Relaxed structures: amorphous Zn51In39Si10 oxide

A learned potential made each cell by melting and quenching, and DFT then relaxed it at 0 K.

A cell of the glass, with its volume free (In18O58Si4Zn23), relaxed in r2SCAN+rVV10:
103
Lattice="10.8357 0 0 0 10.8357 0 0 0 10.8357" pbc="T T T"
O 3.5 4.18 0.134
O 8.421 0.827 0.451
In 1.888 10.213 0.483
O 8.014 6.192 0.586
Zn 9.624 7.355 0.601
Si 1.961 4.344 0.719
In 4.832 8.048 0.831
O 1.859 5.944 0.943
O 0.557 8.567 0.985
In 6.433 0.8 1.053
Zn 10.081 1.566 1.264
O 4.782 2.229 1.573
In 5.226 4.387 1.735
O 5.603 9.858 1.707
O 5.509 6.412 1.785
O 8.521 8.527 2.051
O 9.244 3.038 2.226
O 1.8 3.596 2.181
O 10.184 6.134 2.208
O 2.447 0.057 2.43
Zn 10.128 9.495 2.429
In 1.29 7.276 2.54
Zn 3.134 1.89 2.606
O 3.36 8.031 2.565
Zn 10.617 4.311 2.712
In 7.983 6.382 2.709
O 10.477 0.513 2.876
O 7.087 4.344 2.947
O 7.072 1.582 3.002
Zn 3.873 9.805 3.12
Si 7.95 2.998 3.238
In 6.95 9.318 3.289
O 4.254 4.715 3.576
Zn 4.592 6.792 3.663
O 6.542 7.399 3.936
O 0.482 8.841 3.925
Zn 9.117 0.949 4.193
O 1.591 6.191 4.243
In 2.295 4.172 4.284
O 5.263 10.208 4.326
In 1.161 0.342 4.395
O 2.456 2.02 4.433
O 0.175 3.868 4.641
O 8.439 9.98 4.586
Zn 5.981 1.142 4.718
O 8.978 6.695 4.702
O 8.402 2.741 4.776
Zn 9.78 8.511 5.035
Zn 5.156 4.213 5.252
Zn 2.165 7.925 5.309
O 4.08 7.641 5.423
In 10.623 5.74 5.477
Zn 7.361 7.057 5.697
O 2.125 9.9 5.741
O 10.291 0.876 5.822
O 4.956 2.376 5.751
O 3.262 4.617 6.135
Zn 5.222 9.425 6.125
O 6.332 5.381 6.179
Zn 9.986 2.801 6.287
O 6.591 0.223 6.454
O 0.983 7.057 6.643
In 8.651 10.6 6.736
Zn 3.053 2.735 6.789
Zn 4.957 6.634 6.809
O 9.285 8.566 6.936
O 9.654 4.677 7.034
O 6.404 8.095 7.029
Zn 7.7 4.638 7.304
Si 2.357 10.289 7.322
O 2.243 1.079 7.441
In 5.778 1.735 7.619
O 3.926 9.847 7.599
O 7.512 2.792 7.715
In 2.166 5.623 7.658
O 1.485 3.688 7.994
Zn 10.826 8.106 8.117
O 10.106 2.23 8.441
O 4.375 3.144 8.418
O 1.319 9.585 8.355
O 3.93 6.452 8.499
O 8.269 10.612 8.746
O 7.528 5.973 8.837
In 7.602 8.224 8.753
Zn 4.26 8.522 8.902
In 10.496 4.382 8.995
O 0.65 6.321 9.132
In 1.138 1.75 9.152
Zn 4.737 4.905 9.286
In 8.257 1.898 9.429
O 9.46 8.306 9.756
O 6.056 1.34 9.858
O 5.878 8.374 9.904
O 8.724 3.976 10.119
Zn 9.531 10.195 10.174
O 2.723 0.971 10.287
In 4.241 2.264 10.311
Si 7.604 5.163 10.26
Zn 1.648 7.318 10.399
O 3.088 8.601 10.532
O 6.149 4.437 10.556
O 0.165 0.492 10.726
O 0.839 3.588 10.652

A cell of the glass, with its volume free (In16O56Si5Zn22), relaxed in r2SCAN+rVV10:
99
Lattice="10.6449 0 0 0 10.6449 0 0 0 10.6449" pbc="T T T"
Zn 3.745 2.337 0
O 10.442 3.758 0.144
Zn 1.707 4.134 0.061
Zn 9.342 5.745 0.086
Si 1.397 7.309 0.214
O 10.286 0.189 0.47
O 1.874 1.61 0.551
Zn 7.139 3.057 0.728
In 6.363 7.429 0.89
Zn 8.469 0.392 1.045
O 5.299 2.882 1.036
Zn 4.73 4.928 1.019
O 1.411 5.864 0.975
O 1.13 8.383 1.443
O 3.117 3.985 1.662
O 3.395 10.224 1.915
O 9.26 5.608 2.073
O 6.246 5.696 2.099
In 10.161 3.514 2.177
O 3.788 6.922 2.221
Zn 0.061 9.961 2.207
O 7.043 0.377 2.295
O 9.119 8.857 2.323
Zn 2.039 1.138 2.431
O 8.138 3.028 2.447
Zn 5.219 10.269 2.566
O 6.184 8.494 2.713
Zn 4.486 2.986 2.808
O 0.056 1.464 2.88
In 2.327 5.498 2.858
In 2.666 8.546 3.023
In 10.067 7.159 3.224
In 7.551 4.825 3.486
Zn 5.225 6.96 3.576
O 3.032 2.077 3.733
O 0.695 4.278 3.734
Zn 6.936 1.771 3.764
In 7.777 9.503 3.762
O 1.375 7.023 4.013
O 1.149 9.772 4.047
O 5.887 3.369 4.105
O 5.209 0.284 4.451
O 3.325 5.064 4.725
O 3.945 8.176 4.714
O 8.14 0.645 4.848
In 9.973 1.602 4.822
O 9.053 5.944 4.768
Zn 2.24 3.41 4.887
O 6.326 6.035 4.928
O 9.625 8.536 4.957
O 8.59 3.342 5.215
Zn 3.784 1.256 5.284
Si 0.317 9.33 5.427
In 10.476 4.726 5.728
O 7.033 8.94 5.683
In 5.123 4.491 5.804
In 2.763 6.897 5.909
O 0.731 2.767 5.953
In 7.809 7.064 6.034
In 5.043 9.471 6.008
O 10.55 0.07 6.199
O 3.832 2.952 6.554
O 1.169 8.443 6.56
Zn 7.731 0.096 6.758
O 2.793 0.504 6.824
Si 8.157 3.371 6.804
O 1.309 5.639 6.949
Zn 1.1 1.36 7.232
O 6.741 4.11 7.158
O 4.097 5.79 7.283
O 5.793 0.341 7.355
O 3.818 8.502 7.408
O 8.318 1.9 7.475
O 9.34 4.255 7.542
Zn 2.792 4.395 7.728
O 9.104 7.369 7.686
Zn 4.189 1.514 7.88
Zn 0.326 7.037 7.932
Zn 2.278 9.552 7.851
O 6.673 7.108 8.036
O 7.885 9.535 8.578
Si 7.97 7.919 8.741
Zn 6.705 5.162 8.874
In 4.507 7.241 8.863
O 0.308 1.589 8.959
In 9.235 2.768 9.303
In 6.308 0.032 9.423
O 2.888 3.547 9.363
O 1.779 10.16 9.59
O 4.369 0.779 9.682
O 0.149 7.041 9.832
O 2.748 7.715 10.037
O 7.95 4.323 10.067
Si 0.895 0.724 10.22
O 7.713 1.448 10.246
O 5.388 5.902 10.152
O 8.075 7.367 10.272
O 5.374 8.88 10.27
Zn 3.497 9.706 10.609

A cell of the glass, with its volume free (In18O58Si4Zn23), relaxed in r2SCAN+rVV10:
103
Lattice="10.9779 0 0 0 10.9779 0 0 0 10.9779" pbc="T T T"
O 7.91 6.322 0.007
O 5.124 2.206 0.088
O 9.824 8.914 0.081
In 5.372 10.09 0.221
O 8.443 2.911 0.42
O 2.634 3.165 0.423
In 1.755 9.393 0.379
Zn 9.792 1.482 0.565
O 3.385 10.657 0.637
O 0.709 0.791 0.731
O 3.024 7.715 0.794
O 10.678 4.606 1.026
In 4.443 4.05 1.097
Zn 8.334 9.861 1.098
In 2.636 1.4 1.485
Zn 6.8 6.749 1.451
Zn 10.161 7.877 1.645
O 6.286 4.72 2.046
O 9.268 0.319 2.074
Zn 7.744 3.503 2.104
O 0.806 8.987 2.139
O 6.161 10.485 2.058
O 8.201 8.249 2.451
O 3.652 5.424 2.582
O 4.162 2.362 2.698
Si 10.606 4.784 2.664
Zn 3.56 7.575 2.661
O 5.58 7.347 2.845
O 10.397 6.395 2.895
In 0.116 10.723 3.013
O 9.339 3.944 3.235
O 1.972 0.799 3.44
In 5.64 1.05 3.431
O 7.264 2.39 3.64
O 0.866 4.145 3.561
In 6.413 9.071 3.69
Zn 8.48 0.776 3.832
In 5.401 5.433 3.861
Zn 2.36 5.301 4.008
O 4.189 9.3 4.083
O 2.378 7.218 4.285
In 8.962 7.262 4.292
In 3.023 2.527 4.482
O 10.244 9.155 4.521
O 10.255 0.994 4.606
O 6.981 10.869 4.589
O 7.479 5.66 4.696
Zn 2.973 10.658 4.769
Zn 10.954 2.792 5.02
In 8.124 3.731 5.057
O 3.838 4.33 5.094
O 4.4 1.114 5.255
In 0.762 7.967 5.348
O 7.43 8.2 5.428
In 3.799 8.06 5.725
O 5.038 6.481 5.783
O 10.282 6.55 5.851
O 1.611 2.516 5.959
O 1.511 10.059 5.989
Zn 10.545 10.618 5.969
O 6.456 3.546 6.325
O 9.627 3.253 6.373
Zn 6.885 6.607 6.43
In 5.72 1.683 6.838
O 2.124 7.624 6.969
Zn 8.07 8.925 7.04
In 4.673 4.799 7.077
O 4.131 9.64 7.077
O 6.6 10.815 7.306
O 9.554 10.092 7.584
Zn 9.938 5.943 7.658
In 2.208 3.028 7.83
Zn 2.336 10.211 7.804
O 4.312 2.844 7.949
O 2.711 5.194 7.866
Si 5.458 9.825 8.004
O 6.384 5.666 8.07
Zn 7.373 4.009 8.19
O 6.33 8.496 8.202
Zn 9.994 2.952 8.281
Si 2.131 6.666 8.289
O 8.796 7.488 8.256
O 7.131 2.14 8.624
In 8.245 0.341 8.729
O 2.396 1.038 8.693
O 9.111 4.612 8.817
O 0.593 6.664 8.846
O 0.698 3.398 9.108
In 10.367 8.518 9.129
O 3.23 7.413 9.251
O 4.89 10.681 9.261
Zn 7.069 7.046 9.412
O 1.144 9.68 9.356
O 9.919 1.329 9.468
Zn 4.053 1.574 9.624
Zn 0.781 0.769 9.698
Zn 6.92 1.98 10.633
Si 4.065 7.1 10.643
O 7.407 10.861 10.599
O 4.446 5.559 10.656
Zn 8.979 4.778 10.77
O 5.453 7.993 10.796
Zn 1.038 3.928 10.865

A cell of the glass, with its volume free (In16O56Si5Zn22), relaxed in r2SCAN+rVV10:
99
Lattice="10.8044 0 0 0 10.8044 0 0 0 10.8044" pbc="T T T"
O 1.104 1.974 0.01
O 1.931 8.006 0.322
O 8.277 9.689 0.266
O 5.6 0.325 0.406
Si 9.792 9.151 0.563
In 4.665 4.28 0.702
In 3.851 7.312 0.653
Zn 0.473 6.748 0.811
In 6.344 9.214 1.001
O 9.687 3.593 1.134
O 10.791 10.309 1.174
O 3.83 2.56 1.296
Si 7.594 5.761 1.326
In 9.939 1.416 1.395
O 9.849 7.917 1.607
Zn 2.046 9.695 1.55
O 6.414 4.717 1.815
O 7.086 7.26 1.829
Zn 2.131 2.22 1.954
O 4.489 8.763 1.976
In 4.877 0.957 2.214
O 0.704 5.348 2.188
O 8.901 5.518 2.301
O 3.858 5.788 2.275
Si 10.292 4.307 2.532
O 2.837 0.421 2.749
O 0.539 2.771 2.735
O 6.652 10.415 2.818
O 1.907 8.099 2.943
Zn 2.112 6.04 3.25
O 9.144 1.299 3.267
Zn 5.553 5.6 3.407
In 8.561 7.402 3.397
O 5.753 2.293 3.642
In 3.8 8.214 3.871
Zn 7.576 1.812 4.027
O 9.96 4.259 4.167
Zn 0.606 8.811 4.165
Zn 10.664 1.817 4.327
Si 6.483 9.979 4.37
O 7.209 5.889 4.542
Zn 2.446 0.127 4.618
O 10.082 7.59 4.701
O 7.26 8.592 4.694
O 4.89 9.83 4.658
O 0.492 10.664 4.681
O 4.63 6.548 4.927
Zn 8.192 4.415 5.135
O 1.761 6.038 5.241
O 3.358 3.294 5.298
Zn 10.633 5.844 5.285
O 6.853 0.413 5.356
O 2.577 8.988 5.448
In 4.946 1.955 5.508
Zn 3.471 5.168 5.776
O 8.286 2.649 5.926
In 6.438 7.136 6.098
O 0.51 2.049 6.153
O 3.347 0.735 6.286
Zn 1.821 7.559 6.519
Zn 4.072 9.734 6.548
O 9.339 5.324 6.661
In 0.211 0.011 6.764
Zn 7.494 1.109 7.063
In 2.442 2.674 7.135
In 9.952 3.335 7.106
O 5.175 8.386 7.262
O 0.458 8.762 7.32
O 5.722 2.29 7.41
O 3.461 4.601 7.67
O 6.184 5.722 7.741
O 9.121 10.796 7.662
O 7.881 7.774 7.876
Zn 9.467 8.75 7.996
O 0.923 3.613 8.246
Zn 5.298 4.054 8.163
O 2.664 7.377 8.28
In 8.202 5.78 8.485
O 6.62 0.026 8.586
O 1.145 0.277 8.633
Zn 4.624 6.895 8.611
Zn 6.432 8.93 8.68
O 8.96 3.834 8.9
Zn 2.192 5.473 8.945
O 3.201 1.851 9.066
In 1.54 8.913 9.272
In 5.218 1.327 9.45
Zn 8.369 0.174 9.514
Si 2.005 1.001 9.821
O 10.301 8.709 9.871
O 5.852 3.302 9.982
O 0.605 5.665 10.032
In 10.774 3.725 10.121
O 3.921 5.668 10.156
O 5.463 8.089 10.161
Zn 7.756 3.307 10.4
O 8.761 1.676 10.533
O 7.817 5.528 10.561
O 2.621 10.515 10.584

A cell of the glass, with its volume free (In18O57Si4Zn22), relaxed in r2SCAN+rVV10:
101
Lattice="10.7532 0 0 0 10.7532 0 0 0 10.7532" pbc="T T T"
O 8.893 9.682 0.009
O 4.468 3.565 0.142
In 0.641 5.334 0.116
Zn 0.742 2.276 0.225
In 2.452 7.731 0.244
Zn 10.228 8.209 0.376
O 6.633 5.838 0.623
O 9.713 1.374 0.788
O 6.536 1.052 0.878
O 5.853 8.874 1.149
Zn 3.359 4.781 1.219
O 4.002 6.652 1.216
Si 9.496 10.552 1.249
O 1.56 3.857 1.314
Zn 5.304 2.503 1.506
O 0.854 7.077 1.461
O 2.963 9.373 1.54
Zn 8.046 2.314 1.709
O 0.11 9.846 1.764
Zn 2.542 0.469 1.877
O 9.691 5.007 1.917
O 8.768 7.469 2.132
Zn 5.616 10.693 2.168
Zn 7.407 8.766 2.339
O 8.444 10.553 2.525
O 4.24 1.249 2.601
Zn 6.076 5.272 2.568
O 6.651 3.307 2.676
In 4.286 8.232 2.687
In 0.371 3.549 3.037
O 4.119 4.259 2.995
Si 9.123 6.141 3.022
O 1.262 1.538 3.076
In 0.598 8.3 3.196
O 9.314 2.523 3.442
O 5.865 9.399 3.635
O 7.828 5.501 3.774
O 5.146 6.619 3.821
Zn 4.425 2.572 4.042
O 2.499 7.635 4.011
O 10.287 6.559 4.088
In 3.195 5.648 4.236
In 9.458 0.484 4.313
O 2.296 10.286 4.423
In 7.667 3.398 4.543
O 1.394 4.557 4.51
Si 1.687 1.022 4.572
O 10.23 9.291 4.684
O 2.839 2.03 5.202
Zn 6.44 10.32 5.198
O 7.723 1.064 5.297
O 5.736 2.982 5.425
O 0.356 1.114 5.535
In 5.977 7.34 5.557
Zn 0.224 5.772 5.857
In 2.413 8.783 5.869
Zn 9.173 8.246 5.959
O 7.323 8.767 5.998
Zn 2.199 3.686 6.265
O 3.556 5.203 6.292
O 6.646 5.631 6.462
O 5.201 0.212 6.6
O 8.342 3.694 6.552
O 4.276 8.07 6.602
Zn 5.194 4.346 6.748
O 9.216 6.358 6.718
Zn 3.446 0.991 6.834
O 1.4 7.272 6.934
In 6.655 1.758 7.031
Si 8.103 5.233 7.125
Zn 0.154 0.013 7.249
O 0.771 4.556 7.218
O 2.127 10.312 7.343
O 9.799 9.191 7.628
O 2.545 2.439 7.873
Zn 5.053 9.409 7.897
In 3.196 6.543 8.015
Zn 0.5 3.025 8.161
O 5.456 3.045 8.241
Zn 0.086 7.658 8.38
O 10.543 1.331 8.594
O 7.552 0.78 8.667
O 7.861 5.11 8.725
Zn 8.317 9.598 8.74
O 5.054 6.023 8.877
O 6.524 8.963 9.119
O 4.421 0.292 9.267
O 3.709 8.373 9.333
In 2.451 10.192 9.449
In 3.757 2.255 9.488
In 8.892 2.067 9.585
In 6.045 4.421 9.729
O 2.294 5.889 9.82
O 0.97 8.787 9.825
O 10.429 3.643 10.007
O 9.952 6.648 9.951
Zn 6.208 10.681 10.12
In 5.535 7.477 10.355
O 2.243 1.158 10.729
O 7.71 3.344 10.718
In 8.573 5.296 10.742

A cell of the glass, with its volume free (In16O54Si4Zn22), relaxed in r2SCAN+rVV10:
96
Lattice="10.6038 0 0 0 10.6038 0 0 0 10.6038" pbc="T T T"
O 6.475 2.758 0.125
In 4.415 1.652 0.213
In 0.958 1.433 0.287
Zn 6.104 9.608 0.444
In 8.429 3.941 0.53
Zn 7.533 1.216 1.017
O 2.758 0.67 1.083
Zn 2.859 9.344 1.063
O 10.038 5.117 1.186
O 7.813 9.645 1.28
O 10.563 10.445 1.314
In 5.422 4.358 1.416
Zn 2.555 4.741 1.634
Zn 0.234 6.888 1.634
O 1.285 3.011 1.655
O 3.865 3.123 1.747
O 5.699 0.922 1.902
O 7.235 5.055 1.852
Zn 5.324 7.346 1.927
O 8.794 2.438 2.093
O 4.667 9.215 2.089
O 4.121 5.893 2.171
O 1.911 8.139 2.204
Zn 9.76 0.955 2.729
In 10.478 3.869 2.934
Si 5.144 10.483 3.034
O 1.324 5.587 3.082
O 9.783 7.673 3.134
In 2.642 2.029 3.156
In 7.944 8.738 3.216
Zn 2.849 6.894 3.388
O 6.575 7.279 3.364
In 0.611 9.328 3.372
O 0.959 0.75 3.686
Zn 7.483 5.618 3.707
O 3.873 0.432 3.905
O 9.068 10.288 4.024
O 6.308 10.07 4.087
O 9.174 4.717 4.306
Zn 10.485 6.328 4.367
O 1.262 3.189 4.49
O 4 3.223 4.821
O 1.165 8.334 5.087
Zn 2.517 4.532 5.159
O 3.461 6.3 5.153
In 7.635 0.53 5.346
O 6.567 2.422 5.259
Zn 0.491 1.6 5.421
O 6.93 5.297 5.564
Zn 3.652 0.1 5.793
Si 5.104 2.821 5.946
In 8.204 3.688 5.996
O 9.291 1.547 6.148
O 0.607 5.914 6.094
O 8.482 8.112 6.065
In 5.219 6.083 6.327
Zn 2.433 7.505 6.426
Zn 10.322 8.061 6.358
O 1.878 0.89 6.63
O 4.615 1.513 6.819
O 3.518 9.234 6.999
O 5.07 4.026 7.129
O 7.121 10.105 7.119
O 9.956 3.749 7.182
O 2.031 4.113 7.306
Si 0.53 4.836 7.29
Si 7.585 8.54 7.342
Zn 2.84 2.213 7.621
O 6.217 7.627 7.557
O 0.936 8.117 7.811
O 7.447 2.565 7.855
O 3.726 6.603 7.877
In 1.767 9.961 8.098
In 9.42 1.858 8.339
Zn 6.594 0.833 8.501
O 0.292 5.63 8.69
O 8.414 8.355 8.748
In 4.518 8.493 8.714
Zn 6.423 3.776 8.882
In 3.431 4.782 8.91
O 0.288 0.393 9.118
Zn 9.317 6.645 9.284
O 3.129 2.672 9.448
O 7.964 5.25 9.436
Zn 1.495 7.276 9.579
O 5.212 10.591 9.603
O 8.21 0.667 9.744
Zn 6.556 6.444 9.781
O 2.707 8.88 9.773
O 5.234 4.953 9.915
O 10.123 2.893 10.04
Zn 0.591 4.47 10.327
In 9.389 9.603 10.349
O 2.205 5.55 10.458
O 10.38 7.736 10.533
O 5.557 7.817 10.502
